Relaxed structures: P63/mmc Ti2AlN(0001) on Fddd Ag2SeO4(001)

4 cells of Ti2AlN(0001) on 1 of Ag2SeO4(001), with [2-1-10] along [100]; the film is strained by +0.8% and +0.1% in the plane and −0.2% along its normal. The learned potential PET-MAD placed the film on the substrate, for up to three pairs of terminations. DFT then relaxed up to 6 Å on each side of the interface, with the rest of the substrate held and the rest of the film rigid, and the same atoms of each slab alone.

The interface (14 Ag, 8 Al, 8 N, 28 O, 7 Se and 16 Ti atoms), relaxed in r2SCAN+rVV10:
81
Lattice="5.9573 0 0 -2.9787 5.1951 0 0 0 48" pbc="T T F"
O 0.94 1.032 6.893
O 2.039 4.182 6.89
Se 0 0.008 7.789
Ag 2.904 1.873 7.887
Ag 0.074 3.35 7.883
O 4.977 0.986 8.734
O -2 4.221 8.731
O 2.433 1.611 10.217
O 0.542 3.586 10.219
Ag 4.515 0.735 11.08
Ag -1.539 4.465 11.078
Se 1.488 2.599 11.156
O 0.554 1.604 12.099
O 2.425 3.591 12.099
O 3.914 0.993 13.418
O -0.936 4.202 13.418
Se 2.979 0 14.374
Ag 0 1.893 14.374
Ag 2.979 3.302 14.374
O 2.043 0.993 15.33
O 0.936 4.202 15.33
O -0.554 1.604 16.649
O 3.532 3.591 16.649
Ag 1.489 0.704 17.605
Se -1.489 2.598 17.605
Ag 1.489 4.491 17.605
O 3.532 1.604 18.561
O -0.554 3.591 18.561
O 0.936 0.993 19.88
O 2.043 4.202 19.88
Se 0 0 20.836
Ag 2.979 1.893 20.836
Ag 0 3.302 20.836
O 5.022 0.993 21.792
O -2.043 4.202 21.792
O 2.425 1.604 23.111
O 0.554 3.591 23.111
Ag 4.445 0.621 24.049
Ag -1.643 4.215 24.043
Se 1.436 2.542 24.053
O 0.478 1.522 24.933
O 2.306 3.449 25.148
O -0.591 4.123 26.2
O 3.799 1.09 26.263
Se 2.321 0.527 26.753
Ag 1.242 3.075 27.534
Ag 4.175 2.872 27.708
O 2.716 0.315 28.679
O 5.728 0.361 28.76
Ti -0.234 1.995 29.828
Ti -1.771 4.667 29.823
Ti 1.289 4.685 29.801
Ti 2.726 2.021 29.858
N 1.242 1.179 31.005
N 4.225 1.182 30.993
N -0.241 3.787 30.961
N 2.729 3.783 30.982
Ti 2.736 0.305 32.148
Ti 1.242 2.922 32.134
Ti 4.226 2.918 32.129
Ti 5.71 0.31 32.157
Al -0.249 2.045 34.372
Al 2.73 2.045 34.372
Al -1.738 4.642 34.372
Al 1.241 4.642 34.372
Ti 2.729 0.315 36.575
Ti 5.708 0.315 36.575
Ti 1.239 2.913 36.575
Ti 4.218 2.913 36.575
N 1.239 1.183 37.73
N 4.218 1.183 37.73
N -0.25 3.78 37.73
N 2.729 3.78 37.73
Ti -0.249 2.048 38.898
Ti 2.729 2.048 38.898
Ti -1.739 4.645 38.898
Ti 1.24 4.645 38.898
Al 2.731 0.319 41.123
Al 5.71 0.319 41.123
Al 1.242 2.916 41.123
Al 4.22 2.916 41.123

The strained slab of P63/mmc Ti2AlN(0001) alone (8 Al, 8 N and 16 Ti atoms), relaxed in r2SCAN+rVV10:
32
Lattice="5.9573 0 0 -2.9787 5.1951 0 0 0 25.6" pbc="T T F"
Ti -0.245 2.073 7.167
Ti 2.734 2.073 7.167
Ti -1.734 4.671 7.167
Ti 1.245 4.671 7.167
N 1.247 1.206 8.287
N 4.225 1.206 8.287
N -0.243 3.804 8.287
N 2.736 3.804 8.287
Ti 2.737 0.341 9.443
Ti 5.715 0.341 9.444
Ti 1.247 2.938 9.443
Ti 4.226 2.938 9.443
Al -0.243 2.07 11.683
Al 2.735 2.07 11.683
Al -1.733 4.667 11.683
Al 1.246 4.667 11.683
Ti 2.734 0.34 13.886
Ti 5.713 0.34 13.886
Ti 1.245 2.938 13.886
Ti 4.224 2.938 13.886
N 1.245 1.208 15.041
N 4.223 1.208 15.041
N -0.245 3.805 15.041
N 2.734 3.805 15.041
Ti -0.244 2.072 16.209
Ti 2.735 2.072 16.209
Ti -1.733 4.67 16.209
Ti 1.246 4.67 16.209
Al 2.737 0.344 18.434
Al 5.715 0.344 18.434
Al 1.247 2.941 18.434
Al 4.226 2.941 18.434
